Relaxed surfaces of Ti5GeSb2 (I4/mcm)

Miller indices refer to the conventional cell with roughly a = 10.3 Å, c = 5.1 Å. A slab's termination, or an adsorbate's site, needn't be the most stable one. Unless it was free, the lattice is the bulk crystal's, which may come from another functional.

A (100) slab (4 Ge, 8 Sb and 20 Ti atoms), relaxed in r2SCAN:
32
Lattice="5.1771 0 0 0 10.4129 0 0 0 24.3641" pbc="T T F"
Ti 0 0.635 7.676
Ti 2.589 9.778 7.676
Sb 0 3.346 7.777
Sb 2.589 7.066 7.777
Ti 2.589 2.08 8.702
Ti 0 8.332 8.702
Ti 1.294 5.206 9.429
Ti 3.883 5.206 9.429
Ge 1.294 0 9.816
Ge 3.883 0 9.816
Ti 0 2.24 10.432
Ti 2.589 8.173 10.432
Sb 2.589 3.488 11.15
Sb 0 6.925 11.15
Ti 2.589 0.799 11.998
Ti 0 9.614 11.998
Ti 0 4.407 12.366
Ti 2.589 6.005 12.366
Sb 0 1.718 13.214
Sb 2.589 8.694 13.214
Ti 2.589 2.967 13.932
Ti 0 7.446 13.932
Ge 1.294 5.206 14.548
Ge 3.883 5.206 14.548
Ti 1.294 0 14.935
Ti 3.883 0 14.935
Ti 0 3.126 15.662
Ti 2.589 7.287 15.662
Sb 2.589 1.86 16.588
Sb 0 8.553 16.588
Ti 2.589 4.571 16.688
Ti 0 5.841 16.688

A (100) slab with H added as an adsorbate (4 Ge, 1 H, 8 Sb and 20 Ti atoms), relaxed in r2SCAN with the first 20 atoms held:
33
Lattice="5.1771 0 0 0 10.4129 0 0 0 24.3641" pbc="T T F"
Ti 0 0.635 6.426
Ti 2.589 9.778 6.426
Sb 0 3.346 6.527
Sb 2.589 7.066 6.527
Ti 2.589 2.08 7.452
Ti 0 8.332 7.452
Ti 1.294 5.206 8.179
Ti 3.883 5.206 8.179
Ge 1.294 0 8.566
Ge 3.883 0 8.566
Ti 0 2.24 9.182
Ti 2.589 8.173 9.182
Sb 2.589 3.488 9.9
Sb 0 6.925 9.9
Ti 2.589 0.799 10.748
Ti 0 9.614 10.748
Ti 0 4.407 11.116
Ti 2.589 6.005 11.116
Sb 0 1.718 11.964
Sb 2.589 8.694 11.964
Ti 2.597 2.964 12.687
Ti 0.001 7.445 12.697
Ge 1.298 5.194 13.266
Ge 3.879 5.21 13.301
Ti 1.284 0.002 13.684
Ti 3.877 0.013 13.659
Ti 0.017 3.128 14.4
Ti 2.558 7.259 14.46
Sb 2.596 1.859 15.337
Sb 5.111 8.604 15.34
Ti 2.577 4.555 15.423
Ti 0.03 5.894 15.393
H 1.906 6.235 16.021

A (100) slab with H added as an adsorbate (4 Ge, 1 H, 8 Sb and 20 Ti atoms), relaxed in r2SCAN with the first 20 atoms held:
33
Lattice="5.1771 0 0 0 10.4129 0 0 0 24.3641" pbc="T T F"
Ti 0 0.635 6.426
Ti 2.589 9.778 6.426
Sb 0 3.346 6.527
Sb 2.589 7.066 6.527
Ti 2.589 2.08 7.452
Ti 0 8.332 7.452
Ti 1.294 5.206 8.179
Ti 3.883 5.206 8.179
Ge 1.294 0 8.566
Ge 3.883 0 8.566
Ti 0 2.24 9.182
Ti 2.589 8.173 9.182
Sb 2.589 3.488 9.9
Sb 0 6.925 9.9
Ti 2.589 0.799 10.748
Ti 0 9.614 10.748
Ti 0 4.407 11.116
Ti 2.589 6.005 11.116
Sb 0 1.718 11.964
Sb 2.589 8.694 11.964
Ti 2.599 2.975 12.665
Ti 5.167 7.438 12.665
Ge 1.294 5.206 13.303
Ge 3.883 5.207 13.355
Ti 1.294 0 13.682
Ti 3.881 0.001 13.685
Ti 0.007 3.093 14.391
Ti 2.579 7.321 14.391
Sb 2.589 1.888 15.315
Sb 5.173 8.526 15.314
Ti 2.531 4.609 15.509
Ti 0.058 5.805 15.51
H 1.296 5.209 16.766

A (100) slab with N added as an adsorbate (4 Ge, 1 N, 8 Sb and 20 Ti atoms), relaxed in r2SCAN with the first 20 atoms held:
33
Lattice="5.1771 0 0 0 10.4129 0 0 0 24.3641" pbc="T T F"
Ti 0 0.635 6.426
Ti 2.589 9.778 6.426
Sb 0 3.346 6.527
Sb 2.589 7.066 6.527
Ti 2.589 2.08 7.452
Ti 0 8.332 7.452
Ti 1.294 5.206 8.179
Ti 3.883 5.206 8.179
Ge 1.294 0 8.566
Ge 3.883 0 8.566
Ti 0 2.24 9.182
Ti 2.589 8.173 9.182
Sb 2.589 3.488 9.9
Sb 0 6.925 9.9
Ti 2.589 0.799 10.748
Ti 0 9.614 10.748
Ti 0 4.407 11.116
Ti 2.589 6.005 11.116
Sb 0 1.718 11.964
Sb 2.589 8.694 11.964
Ti 2.63 2.957 12.68
Ti 0.035 7.451 12.725
Ge 1.281 5.156 13.263
Ge 3.881 5.237 13.33
Ti 3.829 0.064 13.634
Ti 1.242 10.356 13.679
Ti 5.152 3.104 14.391
Ti 2.499 7.289 14.481
Sb 2.487 1.818 15.336
Sb 4.931 8.67 15.34
Ti 2.644 4.514 15.452
Ti 0.123 5.99 15.493
N 1.904 6.111 16.04

A (100) slab with N added as an adsorbate (4 Ge, 1 N, 8 Sb and 20 Ti atoms), relaxed in r2SCAN with the first 20 atoms held:
33
Lattice="5.1771 0 0 0 10.4129 0 0 0 24.3641" pbc="T T F"
Ti 0 0.635 6.426
Ti 2.589 9.778 6.426
Sb 0 3.346 6.527
Sb 2.589 7.066 6.527
Ti 2.589 2.08 7.452
Ti 0 8.332 7.452
Ti 1.294 5.206 8.179
Ti 3.883 5.206 8.179
Ge 1.294 0 8.566
Ge 3.883 0 8.566
Ti 0 2.24 9.182
Ti 2.589 8.173 9.182
Sb 2.589 3.488 9.9
Sb 0 6.925 9.9
Ti 2.589 0.799 10.748
Ti 0 9.614 10.748
Ti 0 4.407 11.116
Ti 2.589 6.005 11.116
Sb 0 1.718 11.964
Sb 2.589 8.694 11.964
Ti 2.589 2.936 12.669
Ti 0 7.43 12.712
Ge 1.29 5.186 13.302
Ge 3.887 5.186 13.302
Ti 1.296 0.007 13.653
Ti 3.881 0.007 13.653
Ti 0 3.113 14.407
Ti 2.589 7.298 14.503
Sb 0 8.643 15.325
Sb 2.589 1.792 15.35
Ti 2.589 4.49 15.452
Ti 0 5.934 15.498
N 2.589 6.21 16.047

A (100) slab (4 Ge, 8 Sb and 20 Ti atoms), relaxed in HSE06+D4 with the first 20 atoms held:
32
Lattice="5.1771 0 0 0 10.4129 0 0 0 24.3641" pbc="T T F"
Ti 0 0.635 6.426
Ti 2.589 9.778 6.426
Sb 0 3.346 6.527
Sb 2.589 7.066 6.527
Ti 2.589 2.08 7.452
Ti 0 8.332 7.452
Ti 1.294 5.206 8.179
Ti 3.883 5.206 8.179
Ge 1.294 0 8.566
Ge 3.883 0 8.566
Ti 0 2.24 9.182
Ti 2.589 8.173 9.182
Sb 2.589 3.488 9.9
Sb 0 6.925 9.9
Ti 2.589 0.799 10.748
Ti 0 9.614 10.748
Ti 0 4.407 11.116
Ti 2.589 6.005 11.116
Sb 0 1.718 11.964
Sb 2.589 8.694 11.964
Ti 2.589 2.971 12.631
Ti 0 7.442 12.631
Ge 1.294 5.206 13.267
Ge 3.883 5.206 13.267
Ti 1.294 0 13.636
Ti 3.883 0 13.636
Ti 0 3.131 14.375
Ti 2.589 7.282 14.375
Sb 2.589 1.881 15.246
Sb 0 8.531 15.246
Ti 2.589 4.579 15.399
Ti 0 5.834 15.399

A (100) slab with N added as an adsorbate (4 Ge, 1 N, 8 Sb and 20 Ti atoms), relaxed in HSE06+D4 with the first 20 atoms held:
33
Lattice="5.1771 0 0 0 10.4129 0 0 0 24.3641" pbc="T T F"
Ti 0 0.635 6.426
Ti 2.589 9.778 6.426
Sb 0 3.346 6.527
Sb 2.589 7.066 6.527
Ti 2.589 2.08 7.452
Ti 0 8.332 7.452
Ti 1.294 5.206 8.179
Ti 3.883 5.206 8.179
Ge 1.294 0 8.566
Ge 3.883 0 8.566
Ti 0 2.24 9.182
Ti 2.589 8.173 9.182
Sb 2.589 3.488 9.9
Sb 0 6.925 9.9
Ti 2.589 0.799 10.748
Ti 0 9.614 10.748
Ti 0 4.407 11.116
Ti 2.589 6.005 11.116
Sb 0 1.718 11.964
Sb 2.589 8.694 11.964
Ti 2.653 2.964 12.629
Ti 0.063 7.434 12.675
Ge 1.285 5.137 13.229
Ge 3.887 5.239 13.296
Ti 3.846 0.039 13.591
Ti 1.255 10.385 13.623
Ti 5.149 3.097 14.36
Ti 2.5 7.287 14.44
Sb 2.504 1.837 15.241
Sb 4.951 8.648 15.242
Ti 2.652 4.525 15.406
Ti 0.125 5.985 15.443
N 1.887 6.099 15.972
